Relaxed structures from a DFT study of P on S's site in free-standing monolayer 2H-MoS2

They can include metastable forms and reference structures, such as a clean host or a free molecule. Learned potentials proposed many of the starting structures, and made any amorphous part.

A slab (Mo36PS71, charge -2, net moment 1 μB), relaxed in r2SCAN+rVV10:
108
Lattice="19.0338 0 0 -9.5169 16.4837 0 0 0 19" pbc="T T F"
S 0.002 1.832 7.909
S 3.179 1.821 7.917
S 6.345 1.828 7.927
S 9.517 1.829 7.929
S 12.69 1.829 7.925
S 15.858 1.822 7.915
S -1.577 4.589 7.916
S 1.579 4.588 7.918
S 4.756 4.576 7.925
S 7.931 4.577 7.928
S 11.103 4.578 7.927
S 14.28 4.576 7.923
S -3.17 7.329 7.924
S 0.001 7.33 7.925
S 3.172 7.328 7.925
S 6.343 7.326 7.928
S 9.517 7.325 7.928
S 12.692 7.326 7.927
S -4.756 10.073 7.928
S -1.584 10.076 7.927
S 1.586 10.075 7.927
S 4.758 10.072 7.928
S 7.931 10.076 7.928
S 11.104 10.076 7.928
S -6.34 12.822 7.926
S -3.171 12.821 7.929
S 0 12.819 7.929
S 3.172 12.821 7.927
S 6.342 12.822 7.925
S 9.518 12.824 7.923
S -7.918 15.57 7.92
S -4.753 15.565 7.926
S -1.583 15.567 7.929
S 1.584 15.567 7.927
S 4.755 15.564 7.923
S 7.921 15.57 7.918
Mo 0.002 0.012 9.464
Mo 3.18 0 9.478
Mo 9.518 -0.001 9.482
Mo 15.857 -0.001 9.475
Mo -1.577 2.743 9.463
Mo 1.579 2.742 9.464
Mo 4.756 2.743 9.475
Mo 7.93 2.746 9.481
Mo 11.106 2.746 9.48
Mo 14.28 2.743 9.472
Mo -3.166 5.495 9.472
Mo 0 5.5 9.476
Mo 3.168 5.495 9.474
Mo 6.343 5.492 9.479
Mo 9.518 5.493 9.48
Mo 12.692 5.492 9.478
Mo -4.755 8.241 9.48
Mo -1.586 8.243 9.479
Mo 1.587 8.243 9.48
Mo 4.756 8.241 9.48
Mo 7.931 8.242 9.48
Mo 11.104 8.242 9.48
Mo -6.342 10.991 9.481
Mo -3.171 10.989 9.482
Mo 0.001 10.989 9.482
Mo 3.172 10.989 9.481
Mo 6.343 10.992 9.48
Mo 9.518 10.994 9.479
Mo -7.929 13.74 9.474
Mo -4.756 13.737 9.481
Mo -1.584 13.736 9.483
Mo 1.586 13.736 9.481
Mo 4.758 13.737 9.479
Mo 7.931 13.74 9.473
Mo -3.171 16.481 9.482
Mo 3.173 16.481 9.479
S 3.158 1.832 11.029
S 6.339 1.831 11.033
S 9.519 1.83 11.034
S 12.697 1.831 11.03
S 15.877 1.832 11.026
S -1.577 4.567 11.026
S 1.577 4.566 11.026
S 4.751 4.574 11.028
S 7.93 4.578 11.033
S 11.106 4.578 11.032
S 14.285 4.573 11.025
S -3.169 7.322 11.032
S 0.001 7.326 11.032
S 3.17 7.322 11.032
S 6.342 7.325 11.032
S 9.518 7.325 11.032
S 12.693 7.324 11.031
S -4.757 10.071 11.034
S -1.584 10.073 11.035
S 1.586 10.074 11.035
S 4.759 10.072 11.033
S 7.932 10.077 11.032
S 11.103 10.077 11.032
S -6.345 12.826 11.033
S -3.172 12.821 11.035
S 0.002 12.819 11.035
S 3.174 12.821 11.034
S 6.347 12.827 11.031
S 9.517 12.829 11.028
S -7.938 15.583 11.026
S -4.757 15.567 11.035
S -1.584 15.568 11.036
S 1.587 15.568 11.034
S 4.76 15.567 11.032
S 7.94 15.582 11.025
P 0 1.832 11.091

A slab (Mo36PS71, charge +1, net moment 2 μB), relaxed in HSE06:
108
Lattice="18.902 0 0 -9.451 16.3696 0 0 0 19" pbc="T T F"
S 6.304 1.816 7.95
S 9.452 1.82 7.947
S 12.598 1.815 7.95
S 15.734 1.806 7.949
S 4.726 4.55 7.95
S 7.878 4.545 7.947
S 11.024 4.547 7.947
S 6.299 7.275 7.947
S 9.452 7.278 7.946
S 12.603 7.274 7.948
S -4.724 10.006 7.948
S -1.573 10.004 7.95
S 1.573 10.006 7.949
S 4.725 10.006 7.947
S 7.877 10.001 7.946
S 11.024 10.003 7.947
S -6.294 12.726 7.949
S -3.15 12.73 7.949
S 0.001 12.734 7.948
S 3.149 12.729 7.948
S 6.293 12.727 7.948
S -1.571 15.456 7.948
S 1.57 15.458 7.948
S 7.86 15.451 7.948
S 0.001 1.822 7.966
S 3.167 1.803 7.95
S 14.178 4.55 7.951
S -1.569 4.562 7.954
S 1.568 4.565 7.954
S -3.153 7.281 7.95
S 0.001 7.287 7.952
S 3.153 7.28 7.95
S 9.452 12.734 7.95
S -7.862 15.453 7.95
S -4.718 15.458 7.952
S 4.72 15.458 7.953
Mo 9.45 0.001 9.498
Mo 1.605 2.74 9.505
Mo 4.732 2.728 9.498
Mo 7.878 2.727 9.497
Mo 11.026 2.728 9.497
Mo 14.168 2.728 9.498
Mo 17.298 2.736 9.504
Mo -3.15 5.465 9.499
Mo 0 5.478 9.508
Mo 3.151 5.463 9.499
Mo 6.305 5.456 9.496
Mo 9.45 5.46 9.495
Mo 12.598 5.455 9.497
Mo -4.727 8.19 9.498
Mo -1.578 8.188 9.501
Mo 1.578 8.19 9.5
Mo 4.727 8.19 9.497
Mo 7.875 8.183 9.495
Mo 11.028 8.184 9.495
Mo -3.148 10.912 9.498
Mo 0 10.918 9.499
Mo 3.148 10.911 9.498
Mo 6.302 10.91 9.497
Mo 9.45 10.913 9.496
Mo 12.602 10.909 9.497
Mo -7.865 13.635 9.497
Mo -4.722 13.639 9.5
Mo -1.575 13.639 9.498
Mo 1.576 13.64 9.498
Mo 4.72 13.638 9.499
Mo 7.866 13.634 9.497
Mo 9.448 16.342 9.5
Mo -6.289 16.362 9.506
Mo -3.141 16.366 9.499
Mo 3.142 16.365 9.499
Mo 6.294 16.364 9.505
P 0.003 1.823 10.975
S 6.306 1.817 11.047
S 9.452 1.821 11.046
S 12.595 1.816 11.047
S 7.879 4.547 11.045
S 11.022 4.548 11.045
S 4.73 4.551 11.046
S 14.173 4.551 11.046
S -3.156 7.283 11.049
S 3.156 7.281 11.048
S 6.301 7.276 11.045
S 9.452 7.278 11.044
S 12.601 7.274 11.045
S -4.725 10.006 11.048
S -1.574 10.006 11.049
S 1.574 10.008 11.049
S 4.727 10.006 11.047
S 7.878 10 11.045
S 11.023 10.002 11.045
S -6.294 12.724 11.048
S -3.149 12.729 11.048
S 0.001 12.734 11.048
S 3.148 12.728 11.048
S 6.293 12.725 11.047
S 9.452 12.73 11.044
S -1.57 15.456 11.049
S 1.569 15.457 11.049
S 4.715 15.455 11.05
S 3.174 1.809 11.054
S 15.728 1.81 11.054
S -1.578 4.565 11.052
S 1.577 4.568 11.053
S 0.001 7.294 11.054
S -7.864 15.446 11.051
S 7.863 15.443 11.052
S -4.713 15.455 11.051

A slab (Mo36PS71, charge +1), relaxed in rev-vdW-DF2:
108
Lattice="19.0201 0 0 -9.5101 16.4719 0 0 0 19" pbc="T T F"
S 3.181 1.817 7.946
S 6.348 1.826 7.934
S 9.511 1.829 7.928
S 12.673 1.827 7.936
S 15.84 1.817 7.948
S -1.579 4.591 7.948
S 1.579 4.591 7.948
S 4.755 4.576 7.935
S 7.926 4.577 7.928
S 11.094 4.576 7.928
S 14.265 4.576 7.936
S -3.17 7.329 7.936
S 0 7.33 7.939
S 3.171 7.33 7.936
S 6.342 7.321 7.928
S 9.51 7.321 7.927
S 12.679 7.321 7.928
S -4.754 10.066 7.927
S -1.584 10.071 7.928
S 1.585 10.071 7.929
S 4.754 10.067 7.928
S 7.925 10.065 7.928
S 11.095 10.064 7.928
S -6.333 12.806 7.935
S -3.165 12.809 7.927
S 0.001 12.811 7.928
S 3.166 12.809 7.929
S 6.333 12.807 7.936
S 9.51 12.811 7.935
S -7.908 15.554 7.946
S -4.747 15.552 7.937
S -1.58 15.554 7.927
S 1.582 15.554 7.929
S 4.747 15.552 7.939
S 7.908 15.554 7.948
S 0 1.83 7.955
Mo 4.768 2.741 9.499
Mo 7.931 2.747 9.496
Mo 11.089 2.746 9.497
Mo 14.254 2.741 9.501
Mo 1.6 2.753 9.517
Mo 17.42 2.754 9.517
Mo -3.172 5.503 9.5
Mo 0.001 5.513 9.514
Mo 3.172 5.503 9.5
Mo 6.341 5.491 9.496
Mo 9.51 5.491 9.495
Mo 12.679 5.491 9.497
Mo -4.759 8.241 9.496
Mo -1.587 8.247 9.5
Mo 1.587 8.246 9.5
Mo 4.759 8.241 9.497
Mo 7.926 8.236 9.495
Mo 11.094 8.235 9.495
Mo -6.338 10.975 9.496
Mo -3.168 10.982 9.496
Mo 0 10.985 9.497
Mo 3.169 10.982 9.497
Mo 6.338 10.975 9.497
Mo 9.51 10.98 9.496
Mo -7.915 13.718 9.499
Mo -4.746 13.72 9.499
Mo -1.582 13.725 9.496
Mo 1.582 13.725 9.497
Mo 4.747 13.72 9.501
Mo 7.915 13.719 9.5
Mo -6.321 16.461 9.512
Mo -3.16 16.468 9.499
Mo 0 16.47 9.496
Mo 3.16 16.468 9.501
Mo 6.321 16.46 9.515
Mo 9.511 16.454 9.516
P 0 1.83 11.021
S 3.198 1.822 11.069
S 6.355 1.827 11.063
S 9.51 1.829 11.066
S 12.666 1.828 11.065
S 15.824 1.823 11.071
S -1.592 4.602 11.07
S 1.593 4.602 11.07
S 4.76 4.578 11.063
S 7.927 4.577 11.063
S 11.093 4.577 11.064
S 14.26 4.579 11.065
S -3.175 7.335 11.065
S 0 7.347 11.072
S 3.175 7.335 11.064
S 6.343 7.322 11.063
S 9.51 7.321 11.061
S 12.678 7.322 11.064
S -4.754 10.067 11.065
S -1.585 10.075 11.067
S 1.585 10.075 11.067
S 4.755 10.066 11.066
S 7.926 10.063 11.064
S 11.095 10.063 11.063
S -6.33 12.8 11.063
S -3.163 12.807 11.066
S 0 12.811 11.064
S 3.163 12.807 11.067
S 6.331 12.8 11.065
S 9.511 12.805 11.064
S -7.904 15.537 11.069
S -4.732 15.543 11.07
S 4.732 15.543 11.073
S 7.906 15.537 11.07
S -1.578 15.553 11.066
S 1.577 15.553 11.067

A slab (Mo36PS71, net moment 1 μB), relaxed in rev-vdW-DF2:
108
Lattice="19.0201 0 0 -9.5101 16.4719 0 0 0 19" pbc="T T F"
S -0.001 1.83 7.945
S 3.18 1.818 7.936
S 6.346 1.827 7.931
S 9.511 1.829 7.929
S 12.676 1.827 7.933
S 15.84 1.818 7.938
S -1.579 4.591 7.938
S 1.578 4.591 7.937
S 4.753 4.574 7.931
S 7.925 4.575 7.928
S 11.095 4.575 7.929
S 14.267 4.575 7.933
S -3.17 7.327 7.933
S 0 7.329 7.935
S 3.169 7.327 7.932
S 6.34 7.321 7.928
S 9.51 7.321 7.927
S 12.68 7.321 7.929
S -4.754 10.066 7.929
S -1.584 10.069 7.93
S 1.585 10.07 7.93
S 4.754 10.067 7.929
S 7.925 10.067 7.928
S 11.095 10.067 7.928
S -6.334 12.808 7.932
S -3.166 12.81 7.93
S 0 12.811 7.93
S 3.167 12.81 7.93
S 6.334 12.809 7.932
S 9.51 12.814 7.932
S -7.909 15.554 7.936
S -4.748 15.552 7.933
S -1.582 15.554 7.93
S 1.582 15.555 7.93
S 4.748 15.553 7.935
S 7.908 15.554 7.937
Mo 9.51 -0.001 9.498
Mo 4.763 2.741 9.497
Mo 7.928 2.745 9.497
Mo 11.092 2.745 9.498
Mo 14.257 2.742 9.499
Mo 1.6 2.754 9.506
Mo 17.421 2.753 9.508
Mo -3.171 5.499 9.499
Mo 0 5.507 9.509
Mo 3.17 5.499 9.498
Mo 6.34 5.491 9.496
Mo 9.51 5.491 9.495
Mo 12.68 5.491 9.497
Mo -4.756 8.239 9.498
Mo -1.586 8.243 9.501
Mo 1.586 8.244 9.501
Mo 4.756 8.239 9.497
Mo 7.925 8.236 9.495
Mo 11.095 8.236 9.495
Mo -6.338 10.979 9.497
Mo -3.169 10.982 9.498
Mo 0 10.983 9.499
Mo 3.169 10.982 9.499
Mo 6.338 10.979 9.498
Mo 9.51 10.981 9.496
Mo -7.917 13.722 9.498
Mo -4.749 13.722 9.5
Mo -1.583 13.725 9.499
Mo 1.583 13.725 9.499
Mo 4.749 13.722 9.501
Mo 7.917 13.722 9.499
Mo -6.326 16.464 9.507
Mo -3.163 16.469 9.499
Mo 3.163 16.469 9.501
Mo 6.326 16.464 9.509
Mo 9.51 16.454 9.506
P 0 1.829 11.029
S 3.188 1.824 11.069
S 6.348 1.828 11.066
S 9.51 1.83 11.066
S 12.672 1.829 11.067
S 15.833 1.824 11.072
S -1.588 4.593 11.071
S 1.588 4.593 11.07
S 4.756 4.576 11.063
S 7.926 4.577 11.064
S 11.094 4.577 11.064
S 14.263 4.577 11.065
S -3.173 7.329 11.067
S 0 7.338 11.072
S 3.173 7.328 11.067
S 6.341 7.321 11.064
S 9.51 7.321 11.063
S 12.678 7.322 11.064
S -4.755 10.066 11.067
S -1.585 10.071 11.069
S 1.585 10.071 11.069
S 4.755 10.066 11.067
S 7.925 10.065 11.064
S 11.094 10.065 11.064
S -6.334 12.806 11.066
S -3.166 12.809 11.068
S 0 12.811 11.068
S 3.166 12.809 11.069
S 6.334 12.805 11.067
S 9.51 12.81 11.064
S -7.911 15.545 11.069
S -4.741 15.548 11.071
S 4.74 15.548 11.073
S 7.911 15.545 11.071
S -1.581 15.554 11.068
S 1.58 15.554 11.069

A slab (Mo36PS71, charge -1), relaxed in rev-vdW-DF2:
108
Lattice="19.0201 0 0 -9.5101 16.4719 0 0 0 19" pbc="T T F"
S 0 1.83 7.895
S 3.177 1.819 7.903
S 6.343 1.826 7.913
S 9.51 1.828 7.917
S 12.678 1.826 7.914
S 15.843 1.819 7.904
S -1.579 4.587 7.904
S 1.579 4.587 7.904
S 4.753 4.574 7.912
S 7.925 4.574 7.917
S 11.096 4.574 7.917
S 14.267 4.574 7.912
S -3.168 7.325 7.914
S 0 7.328 7.912
S 3.168 7.325 7.914
S 6.338 7.321 7.918
S 9.51 7.321 7.918
S 12.682 7.321 7.917
S -4.753 10.067 7.917
S -1.583 10.069 7.917
S 1.584 10.07 7.917
S 4.753 10.067 7.918
S 7.923 10.068 7.917
S 11.096 10.068 7.917
S -6.335 12.811 7.913
S -3.166 12.811 7.916
S 0 12.811 7.918
S 3.167 12.811 7.917
S 6.335 12.812 7.914
S 9.51 12.814 7.912
S -7.913 15.556 7.903
S -4.748 15.553 7.911
S -1.582 15.554 7.916
S 1.583 15.554 7.917
S 4.749 15.553 7.913
S 7.911 15.556 7.904
Mo 0 0.007 9.461
Mo -1.578 2.742 9.462
Mo 1.579 2.741 9.461
Mo 4.754 2.741 9.474
Mo 7.925 2.742 9.484
Mo 11.096 2.742 9.484
Mo 14.266 2.741 9.476
Mo -3.166 5.492 9.475
Mo 0 5.498 9.477
Mo 3.166 5.491 9.475
Mo 6.337 5.489 9.482
Mo 9.51 5.489 9.484
Mo 12.683 5.489 9.482
Mo -4.752 8.237 9.484
Mo -1.583 8.24 9.483
Mo 1.583 8.24 9.483
Mo 4.752 8.237 9.484
Mo 7.924 8.237 9.485
Mo 11.096 8.237 9.484
Mo -6.338 10.983 9.483
Mo -3.168 10.982 9.485
Mo 0 10.983 9.486
Mo 3.168 10.982 9.486
Mo 6.338 10.983 9.484
Mo 9.51 10.985 9.482
Mo -7.922 13.73 9.474
Mo -4.751 13.726 9.482
Mo -1.583 13.726 9.486
Mo 1.583 13.725 9.486
Mo 4.751 13.726 9.483
Mo 7.922 13.73 9.475
Mo -6.333 16.468 9.475
Mo -3.167 16.469 9.482
Mo 0 16.47 9.485
Mo 3.167 16.468 9.483
Mo 6.334 16.468 9.478
S 3.154 1.829 11.039
S 6.334 1.828 11.048
S 12.686 1.829 11.049
S 15.867 1.83 11.04
S -1.577 4.562 11.04
S 1.576 4.561 11.04
S 4.746 4.57 11.043
S 7.922 4.574 11.05
S 14.274 4.571 11.043
S -3.166 7.317 11.049
S 0 7.321 11.049
S 3.166 7.316 11.049
S 12.683 7.32 11.05
S 11.095 10.07 11.05
S -6.341 12.818 11.048
S 6.342 12.818 11.049
S 9.511 12.822 11.043
S -7.932 15.572 11.038
S -4.755 15.557 11.048
S 4.755 15.557 11.05
S 7.933 15.572 11.04
P 0 1.83 11.105
S 9.51 1.829 11.052
S 11.098 4.574 11.05
S 6.337 7.319 11.05
S 9.51 7.321 11.051
S -4.754 10.067 11.051
S -1.584 10.067 11.053
S 1.584 10.067 11.053
S 4.754 10.067 11.052
S 7.925 10.07 11.05
S -3.169 12.812 11.052
S 0 12.811 11.055
S 3.169 12.812 11.054
S -1.586 15.556 11.052
S 1.584 15.556 11.053
